Relaxed structures: Fm-3m ZrC(100) on Im-3m Mo(100)

8 cells of ZrC(100) on 9 of Mo(100), with [010] along [001]; the film is strained by +0.4% and +0.4% in the plane and +0.0% along its normal. The learned potential PET-MAD placed the film on the substrate, for up to three pairs of terminations. DFT then relaxed up to 6 Å on each side of the interface, with the rest of the substrate held and the rest of the film rigid, and the same atoms of each slab alone.

The interface (40 C, 72 Mo and 40 Zr atoms), relaxed in r2SCAN+rVV10:
152
Lattice="9.4465 0 0 0 9.4465 0 0 0 35.84" pbc="T T F"
Mo 1.584 1.579 6.713
Mo 4.733 1.579 6.713
Mo 7.882 1.579 6.713
Mo 1.584 4.728 6.713
Mo 4.733 4.728 6.713
Mo 7.882 4.728 6.713
Mo 1.584 7.877 6.713
Mo 4.733 7.877 6.713
Mo 7.882 7.877 6.713
Mo 0.003 0 8.065
Mo 3.152 0 8.065
Mo 6.301 0 8.065
Mo 0.003 3.149 8.065
Mo 3.152 3.149 8.065
Mo 6.301 3.149 8.065
Mo 0.003 6.298 8.065
Mo 3.152 6.298 8.065
Mo 6.301 6.298 8.065
Mo 1.577 1.576 9.725
Mo 4.725 1.576 9.725
Mo 7.874 1.576 9.725
Mo 1.577 4.724 9.725
Mo 4.725 4.724 9.725
Mo 7.874 4.724 9.725
Mo 1.577 7.873 9.725
Mo 4.725 7.873 9.725
Mo 7.874 7.873 9.725
Mo 0 0 11.258
Mo 3.149 0 11.258
Mo 6.298 0 11.258
Mo 0 3.149 11.258
Mo 3.149 3.149 11.258
Mo 6.298 3.149 11.258
Mo 0 6.298 11.258
Mo 3.149 6.298 11.258
Mo 6.298 6.298 11.258
Mo 4.729 4.717 12.831
Mo 1.576 1.571 12.862
Mo 4.734 1.576 12.869
Mo 7.878 1.568 12.869
Mo 1.57 4.723 12.856
Mo 7.87 4.712 12.87
Mo 1.572 7.875 12.86
Mo 4.724 7.877 12.856
Mo 7.875 7.87 12.862
Mo 3.153 0.008 14.377
Mo 6.312 0.021 14.39
Mo 9.436 0.011 14.411
Mo 3.158 3.135 14.374
Mo 6.313 3.133 14.424
Mo 9.426 3.135 14.389
Mo 3.141 6.306 14.362
Mo 6.312 6.288 14.374
Mo 9.439 6.294 14.377
Mo 4.723 4.723 15.859
Mo 1.594 1.537 15.989
Mo 4.74 1.604 16.032
Mo 7.842 4.706 16.032
Mo 1.572 4.751 15.956
Mo 1.565 7.882 15.993
Mo 4.696 7.875 15.956
Mo 7.91 7.852 15.989
Mo 7.88 1.567 16.059
Mo 0.312 3.143 17.426
Mo 6.305 9.134 17.426
Mo 3.067 3.3 17.474
Mo 0.037 6.246 17.507
Mo 3.154 6.292 17.511
Mo 6.146 6.379 17.473
Mo 3.2 9.41 17.508
Mo 6.192 3.254 17.616
Mo 0.036 9.41 17.574
C 4.692 4.754 18.108
C 1.644 7.804 18.383
C 1.786 3.022 19.441
C 6.424 7.659 19.442
C 4.09 0.554 19.702
C 8.89 0.555 19.732
Zr 1.653 5.243 19.699
C 8.892 5.355 19.701
Zr 4.202 7.793 19.699
Zr 1.739 0.729 19.759
Zr 4.216 2.82 19.837
C 6.528 2.917 19.75
Zr 6.626 5.229 19.837
Zr 8.716 7.707 19.759
Zr 6.534 0.636 19.896
Zr 8.809 2.911 19.896
C 1.8 5.335 22.016
C 4.11 7.645 22.016
C 1.775 0.579 22.065
Zr 4.103 0.561 22.1
C 6.493 0.57 22.078
Zr 8.889 0.556 22.094
Zr 1.797 2.967 22.126
C 4.123 2.961 22.075
Zr 6.488 2.957 22.135
C 8.875 2.952 22.078
C 6.484 5.322 22.075
Zr 8.885 5.342 22.1
Zr 6.478 7.648 22.126
C 8.866 7.67 22.065
Zr 4.13 5.316 22.201
Zr 1.775 7.67 22.201
Zr 1.775 0.585 24.436
C 4.137 0.585 24.436
Zr 6.498 0.585 24.436
C 8.86 0.585 24.436
C 1.775 2.947 24.436
Zr 4.137 2.947 24.436
C 6.498 2.947 24.436
Zr 8.86 2.947 24.436
Zr 1.775 5.308 24.436
C 4.137 5.308 24.436
Zr 6.498 5.308 24.436
C 8.86 5.308 24.436
C 1.775 7.67 24.436
Zr 4.137 7.67 24.436
C 6.498 7.67 24.436
Zr 8.86 7.67 24.436
C 1.773 0.584 26.79
Zr 4.135 0.586 26.754
C 6.496 0.584 26.79
Zr 8.858 0.586 26.754
Zr 1.774 2.948 26.754
C 4.134 2.946 26.79
Zr 6.497 2.948 26.754
C 8.858 2.946 26.79
C 1.773 5.307 26.79
Zr 4.135 5.309 26.754
C 6.496 5.307 26.79
Zr 8.858 5.309 26.754
Zr 1.774 7.671 26.754
C 4.134 7.669 26.79
Zr 6.497 7.671 26.754
C 8.858 7.669 26.79
Zr 1.772 0.584 29.041
Zr 6.495 0.584 29.041
Zr 4.133 2.946 29.041
Zr 8.857 2.946 29.041
Zr 1.772 5.307 29.041
Zr 6.495 5.307 29.041
Zr 4.133 7.669 29.041
Zr 8.857 7.669 29.041
C 4.137 0.583 29.114
C 8.861 0.583 29.114
C 1.776 2.945 29.114
C 6.499 2.945 29.114
C 4.137 5.306 29.114
C 8.861 5.306 29.114
C 1.776 7.668 29.114
C 6.499 7.668 29.114

The strained slab of Fm-3m ZrC(100) alone (40 C and 40 Zr atoms), relaxed in r2SCAN+rVV10:
80
Lattice="9.4465 0 0 0 9.4465 0 0 0 22.4" pbc="T T F"
C 4.153 0.565 6.536
C 8.877 0.565 6.536
C 1.792 2.926 6.536
C 6.515 2.926 6.536
C 4.153 5.288 6.536
C 8.877 5.288 6.536
C 1.792 7.65 6.536
C 6.515 7.65 6.536
Zr 1.79 0.566 6.592
Zr 6.513 0.566 6.592
Zr 4.152 2.927 6.592
Zr 8.875 2.927 6.592
Zr 1.79 5.289 6.592
Zr 6.513 5.289 6.592
Zr 4.152 7.65 6.592
Zr 8.875 7.65 6.592
C 1.79 0.566 8.834
C 6.514 0.566 8.834
C 4.152 2.927 8.834
C 8.875 2.927 8.834
C 1.79 5.289 8.834
C 6.514 5.289 8.834
C 4.152 7.65 8.834
C 8.875 7.65 8.834
Zr 4.152 0.566 8.869
Zr 8.875 0.566 8.869
Zr 1.79 2.928 8.869
Zr 6.514 2.928 8.869
Zr 4.152 5.289 8.869
Zr 8.875 5.289 8.869
Zr 1.79 7.651 8.869
Zr 6.514 7.651 8.869
Zr 1.791 0.566 11.201
C 4.152 0.566 11.201
Zr 6.514 0.566 11.201
C 8.876 0.566 11.201
C 1.791 2.928 11.201
Zr 4.152 2.928 11.201
C 6.514 2.928 11.201
Zr 8.876 2.928 11.201
Zr 1.791 5.289 11.201
C 4.152 5.289 11.201
Zr 6.514 5.289 11.201
C 8.876 5.289 11.201
C 1.791 7.651 11.201
Zr 4.152 7.651 11.201
C 6.514 7.651 11.201
Zr 8.876 7.651 11.201
Zr 4.151 0.567 13.518
Zr 8.874 0.567 13.518
Zr 1.789 2.929 13.518
Zr 6.512 2.929 13.518
Zr 4.151 5.29 13.518
Zr 8.874 5.29 13.518
Zr 1.789 7.652 13.518
Zr 6.512 7.652 13.518
C 1.788 0.565 13.555
C 6.511 0.565 13.555
C 4.15 2.927 13.555
C 8.873 2.927 13.555
C 1.788 5.288 13.555
C 6.511 5.288 13.555
C 4.15 7.65 13.555
C 8.873 7.65 13.555
Zr 1.787 0.565 15.806
Zr 6.511 0.565 15.806
Zr 4.149 2.927 15.806
Zr 8.872 2.927 15.806
Zr 1.787 5.288 15.806
Zr 6.511 5.288 15.806
Zr 4.149 7.65 15.806
Zr 8.872 7.65 15.806
C 4.153 0.564 15.879
C 8.876 0.564 15.879
C 1.791 2.926 15.879
C 6.514 2.926 15.879
C 4.153 5.287 15.879
C 8.876 5.287 15.879
C 1.791 7.649 15.879
C 6.514 7.649 15.879
